Relaxed surfaces of W2B2Si (Pmmn)

Miller indices refer to the conventional cell with roughly a = 3.2 Å, b = 3.1 Å, c = 10.8 Å. A slab's termination, or an adsorbate's site, needn't be the most stable one. Unless it was free, the lattice is the bulk crystal's, which may come from another functional.

A (001) slab (8 B, 4 Si and 8 W atoms), relaxed in r2SCAN with the first 8 atoms held:
20
Lattice="4.4367 0 0 0.1272 4.4348 0 0 0 25.6172" pbc="T T F"
B 2.25 1.109 10.867
B 0.095 3.326 10.867
B 3.327 0 11.889
B 1.173 2.217 11.889
W 1.109 0 12.51
W 3.391 2.217 12.51
W 3.327 0 14.362
W 1.173 2.217 14.362
Si 2.314 3.326 7.456
Si 2.25 1.109 8.575
Si 0.095 3.326 8.575
W 0.032 1.109 10.098
W 2.314 3.326 10.105
B 3.378 2.231 15.059
B 1.25 4.421 15.059
B 0.032 1.109 16.03
B 2.314 3.326 16.138
W 2.25 1.109 16.772
W 0.095 3.326 16.772
Si 0.032 1.109 18.16

A (001) slab (4 B, 2 Si and 4 W atoms), relaxed in r2SCAN:
10
Lattice="3.0919 0 0 0 3.1818 0 0 0 24.362" pbc="T T F"
Si 0.773 2.386 7.351
W 2.319 0.795 8.872
B 0.773 2.386 9.572
B 2.319 2.386 10.578
W 0.773 0.795 11.305
W 2.319 2.386 13.057
B 0.773 0.795 13.784
B 2.319 0.795 14.79
W 0.773 2.386 15.49
Si 2.319 0.795 17.011

A (104) slab (20 B, 10 Si and 20 W atoms), relaxed in r2SCAN:
50
Lattice="3.0919 0 0 0 16.7421 0 0 0 23.815" pbc="T T F"
B 2.319 16.621 7.406
B 0.773 9.606 7.539
B 0.773 15.965 7.528
Si 2.319 3.646 7.573
Si 0.773 5.759 7.555
B 2.319 10.285 7.574
W 2.319 14.36 7.844
W 0.773 1.522 7.921
W 2.319 7.964 7.902
W 0.773 11.901 8.071
B 2.319 2.251 9.434
Si 2.319 6.108 9.622
B 2.319 12.687 9.569
W 2.319 16.644 9.74
W 0.773 4.033 9.778
Si 0.773 8.177 9.827
W 2.319 10.272 9.959
W 0.773 14.363 10.094
B 0.773 1.594 10.183
B 0.773 12.016 10.281
B 2.319 4.723 11.4
W 2.319 2.395 11.75
B 2.319 15.088 11.682
W 0.773 6.453 11.825
Si 2.319 8.56 11.854
Si 0.773 10.601 11.961
W 2.319 12.708 11.99
W 0.773 0.024 12.065
B 0.773 4.073 12.133
B 0.773 14.438 12.415
B 2.319 7.145 13.534
B 2.319 0.825 13.632
W 2.319 4.798 13.721
W 0.773 8.889 13.856
Si 2.319 10.984 13.988
W 2.319 15.128 14.037
W 0.773 2.517 14.075
B 0.773 6.474 14.246
Si 0.773 13.053 14.193
B 0.773 0.168 14.381
W 2.319 7.26 15.744
W 2.319 0.897 15.894
W 0.773 11.197 15.913
W 0.773 4.801 15.971
B 0.773 8.876 16.241
Si 0.773 15.514 16.242
B 2.319 3.196 16.287
B 2.319 9.554 16.276
Si 2.319 13.402 16.26
B 0.773 2.54 16.41

A (112) slab (20 B, 10 Si and 20 W atoms), relaxed in r2SCAN:
50
Lattice="4.4367 0 0 -0.1272 11.7465 0 0 0 24.5326" pbc="T T F"
Si 3.19 8.304 7.255
B 4.276 11.631 7.645
W 2.174 0.452 8.038
W 0.953 9.54 8.049
B 3.197 10.27 7.989
B 2.161 2.729 8.166
B 3.273 4.036 8.18
Si 3.244 6.11 8.314
W 4.362 2.08 8.554
W 1.033 4.724 8.584
Si 1.011 7.249 9.061
B 2.112 10.696 9.652
W 3.235 8.615 9.964
W 4.286 11.362 9.956
B 1.075 3.228 10.222
B 1.008 9.335 10.24
W 2.173 1.241 10.553
W 3.278 3.984 10.587
B 4.397 1.918 10.809
Si 1.062 5.337 10.941
Si 3.277 6.454 11.346
B -0.073 9.824 11.656
W 2.138 10.509 11.924
W 1.061 7.723 11.957
B 3.32 2.404 12.245
B 3.271 8.505 12.288
W 0.017 0.4 12.609
W 1.094 3.186 12.575
B 2.228 1.085 12.876
Si 3.315 4.455 13.187
Si 1.093 5.572 13.592
B 2.194 8.991 13.724
W 3.313 6.925 13.945
W -0.019 9.668 13.98
B 1.146 1.575 14.293
B 1.08 7.681 14.311
W 3.356 2.294 14.568
W 2.178 11.294 14.576
B 0.043 0.213 14.88
Si 1.143 3.66 15.472
W 1.121 6.185 15.949
W 2.229 8.83 15.978
Si 3.348 4.799 16.218
B 3.318 6.873 16.352
B -0.006 8.18 16.366
B 3.394 0.639 16.544
W 1.201 1.369 16.483
W -0.02 10.457 16.495
B 2.189 11.025 16.887
Si 3.402 2.606 17.277

A (111) slab (20 B, 10 Si and 20 W atoms), relaxed in r2SCAN:
50
Lattice="4.4367 0 0 2.1547 11.1009 0 0 0 24.577" pbc="T T F"
B 3.285 3.451 7.424
B 2.185 2.124 7.634
W 1.048 4.176 7.741
Si 3.247 5.565 7.663
B 2.145 10.278 7.667
Si 5.458 6.841 7.891
W 4.345 10.92 7.956
W 4.381 1.548 8.143
B 5.484 8.976 8.127
W 3.233 8.223 8.413
B 1.088 2.965 9.58
W 3.28 3.808 9.808
B 4.394 9.727 9.798
Si 1.07 5.175 9.944
W 2.13 10.442 9.997
Si 3.284 6.376 10.149
W 2.192 1.071 10.274
B 4.4 1.762 10.387
W 5.502 7.692 10.498
B 3.276 8.547 10.639
B 3.331 2.516 11.738
W 1.113 3.366 11.904
B 2.199 9.308 11.973
W 4.428 9.999 12.086
Si 3.329 4.718 12.174
Si 5.545 5.94 12.403
W 4.445 0.659 12.491
B 2.237 1.35 12.604
W 3.324 7.292 12.673
B 5.542 8.142 12.839
B 1.161 2.111 13.938
W 3.371 2.966 14.079
B 4.473 8.896 14.19
W 2.245 9.587 14.303
Si 1.153 4.282 14.428
W 2.307 0.216 14.58
Si 3.367 5.483 14.634
B 4.479 0.931 14.779
W 5.593 6.85 14.769
B 3.348 7.693 14.997
W 1.204 2.435 16.164
B 3.389 1.682 16.45
W 4.492 9.11 16.434
W 2.246 10.839 16.621
Si 3.415 3.816 16.686
W 3.389 6.482 16.836
B 2.291 0.38 16.91
Si 1.19 5.092 16.914
B 2.252 8.534 16.943
B 5.588 7.207 17.153
